Relaxed structures: Pm-3m CoGa(110) on F-43m NbFeSb(110)

2 cells of CoGa(110) on 1 of NbFeSb(110), with [1-10] along [1-10]; the film is strained by +4.2% and +4.2% in the plane and −3.1% along its normal. The learned potential PET-MAD placed the film on the substrate, for up to three pairs of terminations. DFT then relaxed up to 6 Å on each side of the interface, with the rest of the substrate held and the rest of the film rigid, and the same atoms of each slab alone.

The interface (12 Co, 11 Fe, 12 Ga, 11 Nb and 11 Sb atoms), relaxed in r2SCAN+rVV10:
57
Lattice="4.1792 0 0 0 5.9102 0 0 0 46.08" pbc="T T F"
Sb 4.176 3.039 6.565
Nb 4.178 0.054 6.857
Fe 2.092 1.48 6.919
Nb 2.09 2.962 8.759
Fe 0 4.489 8.825
Sb 2.09 0.003 8.895
Sb 4.178 2.97 10.896
Nb 0.001 0.015 10.955
Fe 2.089 1.488 10.963
Sb 2.09 0 13.018
Nb 2.09 2.955 13.018
Fe 0 4.433 13.018
Nb 0 0 15.108
Fe 2.09 1.478 15.108
Sb 0 2.955 15.108
Sb 2.09 0 17.198
Nb 2.09 2.955 17.198
Fe 0 4.433 17.198
Nb 0 0 19.287
Fe 2.09 1.478 19.287
Sb 0 2.955 19.287
Sb 2.09 0 21.377
Nb 2.09 2.955 21.377
Fe 0 4.433 21.377
Fe 2.09 1.458 23.484
Sb 0 2.933 23.455
Nb 0 5.891 23.463
Fe 0 4.399 25.538
Nb 2.09 2.927 25.553
Sb 2.09 5.888 25.563
Sb 0 2.929 27.611
Nb 0 5.839 27.633
Fe 2.09 1.403 27.717
Ga 2.09 5.723 29.576
Co 0 1.386 29.742
Ga 2.09 2.882 29.716
Co 0 4.372 29.716
Co 2.09 1.357 31.637
Co 2.09 4.339 31.643
Ga 0.001 2.865 31.667
Ga 0.001 5.811 31.652
Co 0.001 1.374 33.585
Ga 2.09 2.85 33.587
Co 0.001 4.331 33.591
Ga 2.09 5.806 33.592
Co 2.091 1.375 35.525
Ga 0.001 2.853 35.539
Co 2.091 4.33 35.525
Ga 0.001 5.808 35.539
Co 4.178 1.374 37.443
Co 4.178 4.329 37.443
Ga 2.088 2.853 37.476
Ga 2.088 5.808 37.476
Co 2.087 1.374 39.314
Co 2.087 4.329 39.314
Ga 4.178 2.851 39.538
Ga 4.178 5.806 39.538

The strained slab of Pm-3m CoGa(110) alone (12 Co and 12 Ga atoms), relaxed in r2SCAN+rVV10:
24
Lattice="4.1792 0 0 0 5.9102 0 0 0 23.04" pbc="T T F"
Ga 2.091 2.818 6.548
Ga 2.091 5.774 6.548
Co 4.178 1.34 6.771
Co 4.178 4.295 6.771
Co 2.09 1.34 8.641
Ga 0.001 2.819 8.61
Co 2.09 4.295 8.641
Ga 0.001 5.774 8.61
Ga 2.092 2.818 10.545
Ga 2.092 5.774 10.545
Co 0.002 1.341 10.559
Co 0.002 4.296 10.559
Co 2.093 1.341 12.479
Ga 0.003 2.818 12.494
Co 2.093 4.296 12.479
Ga 0.003 5.774 12.494
Co 0.002 1.34 14.397
Ga 2.091 2.818 14.43
Co 0.002 4.295 14.397
Ga 2.091 5.774 14.43
Co 2.09 1.34 16.269
Co 2.09 4.295 16.269
Ga 0.002 2.817 16.492
Ga 0.002 5.772 16.492
